Relaxed crystal structures

Hg3TeI4 (Cc), relaxed in r2SCAN+rVV10:
{"group": "Cc", "cell": {"a": 14.661, "b": 6.858, "c": 12.53, "beta": 105.33}, "sites": [["Hg", "4a", 0, -0.0306, 0], ["Hg", "4a", 0.1596, 0.1559, 0.2894], ["Hg", "4a", 0.2202, 0.3439, 0.0216], ["Te", "4a", 0.0595, 0.3093, 0.0971], ["I", "4a", 0.1769, 0.2758, 0.79], ["I", "4a", 0.2638, 0.2144, 0.5015], ["I", "4a", 0.3935, 0.2931, 0.1743], ["I", "4a", 0.4593, 0.1677, 0.8634]]}

HgI2 (P42/nmc), relaxed in r2SCAN+rVV10:
{"group": "P4_2/nmc", "origin": 1, "cell": {"a": 4.4, "c": 12.467}, "sites": [["Hg", "2a", 0, 0, 0], ["I", "4d", 0, 0.5, 0.1415]]}

Mg2HgTe3 (I-4m2), relaxed in r2SCAN+rVV10:
{"group": "I-4m2", "cell": {"a": 4.595, "c": 19.225}, "sites": [["Hg", "2a", 0, 0, 0], ["Mg", "4e", 0, 0, 0.3325], ["Te", "4f", 0, 0.5, 0.0859], ["Te", "2d", 0, 0.5, 0.75]]}

HgZn2Te2I2 (P-4m2), relaxed in r2SCAN+rVV10:
{"group": "P-4m2", "cell": {"a": 4.339, "c": 12.463}, "sites": [["Hg", "1a", 0, 0, 0], ["Te", "2g", 0, 0.5, 0.1415], ["Zn", "2f", 0.5, 0.5, 0.2594], ["I", "2g", 0, 0.5, 0.6168]]}

Pb2TeI2 (R-3m), relaxed in r2SCAN+rVV10:
{"group": "R-3m", "cell": {"a": 4.573, "c": 32.376}, "sites": [["Te", "3a", 0, 0, 0], ["Pb", "6c", 0, 0, 0.3917], ["I", "6c", 0, 0, 0.217]]}

Ge2TeI2 (R-3m), relaxed in r2SCAN:
{"group": "R-3m", "cell": {"a": 4.245, "c": 31.901}, "sites": [["Te", "3a", 0, 0, 0], ["Ge", "6c", 0, 0, 0.387], ["I", "6c", 0, 0, 0.2242]]}

HgBe2Te3 (Imm2), relaxed in r2SCAN:
{"group": "Imm2", "cell": {"a": 12.56, "b": 4.159, "c": 6.021}, "sites": [["Hg", "2a", 0, 0, 0], ["Be", "4c", 0.3293, 0, 0.0101], ["Te", "2b", 0, 0.5, 0.3167], ["Te", "4c", 0.1847, 0, 0.7352]]}

Mg4HgTe5 (P63mc), relaxed in r2SCAN+rVV10:
{"group": "P6_3mc", "cell": {"a": 4.573, "c": 37.213}, "sites": [["Hg", "2b", "1/3", "2/3", 0], ["Te", "2b", "1/3", "2/3", 0.076], ["Mg", "2b", "1/3", "2/3", 0.1993], ["Te", "2b", "1/3", "2/3", 0.2744], ["Mg", "2b", "1/3", "2/3", 0.3979], ["Te", "2b", "1/3", "2/3", 0.4731], ["Mg", "2b", "1/3", "2/3", 0.5997], ["Te", "2b", "1/3", "2/3", 0.6749], ["Mg", "2b", "1/3", "2/3", 0.7988], ["Te", "2b", "1/3", "2/3", 0.8739]]}

Hg3Be4Te7 (C2), relaxed in r2SCAN:
{"group": "C2", "cell": {"a": 13.306, "b": 6.095, "c": 9.555, "beta": 99.26}, "sites": [["Hg", "2a", 0, 0, 0], ["Hg", "4c", 0.1456, 0.0006, 0.4246], ["Be", "4c", 0.7165, 0.0078, 0.131], ["Be", "4c", 0.9291, 0.504, 0.2812], ["Te", "4c", 0.075, 0.311, 0.2123], ["Te", "4c", 0.8451, 0.7355, 0.0813], ["Te", "4c", 0.7963, 0.2468, 0.3239], ["Te", "2b", 0, 0.7044, 0.5]]}

HgBeTe2 (Pmc21), relaxed in r2SCAN+rVV10:
{"group": "Pmc2_1", "cell": {"a": 4.216, "b": 7.475, "c": 7.079}, "sites": [["Hg", "2a", 0, 0.3276, 0], ["Te", "2a", 0, 0.3097, 0.3943], ["Be", "2b", 0.5, 0.8432, -0.0113], ["Te", "2b", 0.5, 0.8666, 0.3349]]}

HgZn4Te5 (Cmc21), relaxed in r2SCAN+rVV10:
{"group": "Cmc2_1", "cell": {"a": 4.339, "b": 37.719, "c": 7.165}, "sites": [["Hg", "4a", 0, 0.8678, 0], ["Zn", "4a", 0, 0.0658, -0.0056], ["Zn", "4a", 0, 0.2643, -0.0061], ["Zn", "4a", 0, 0.4689, -0.007], ["Zn", "4a", 0, 0.6671, 0.9939], ["Te", "4a", 0, 0.8673, 0.3902], ["Te", "4a", 0, 0.0624, 0.363], ["Te", "4a", 0, 0.2676, 0.3634], ["Te", "4a", 0, 0.4656, 0.363], ["Te", "4a", 0, 0.671, 0.3597]]}

HgZn4Te5 (P21), relaxed in r2SCAN+rVV10:
{"group": "P2_1", "cell": {"a": 7.525, "b": 7.166, "c": 11.502, "beta": 109.13}, "sites": [["Hg", "2a", 0.7333, 0, 0.7998], ["Zn", "2a", 0.3351, -0.0041, -0.0014], ["Zn", "2a", 0.5341, -0.0048, 0.3981], ["Zn", "2a", 0.9296, -0.0039, 0.2059], ["Zn", "2a", 0.1319, -0.0047, 0.5965], ["Te", "2a", 0.7382, 0.3921, 0.802], ["Te", "2a", 0.3335, 0.3632, 0.9882], ["Te", "2a", 0.5465, 0.3629, 0.4119], ["Te", "2a", 0.9153, 0.3639, 0.2019], ["Te", "2a", 0.1358, 0.3647, 0.5978]]}
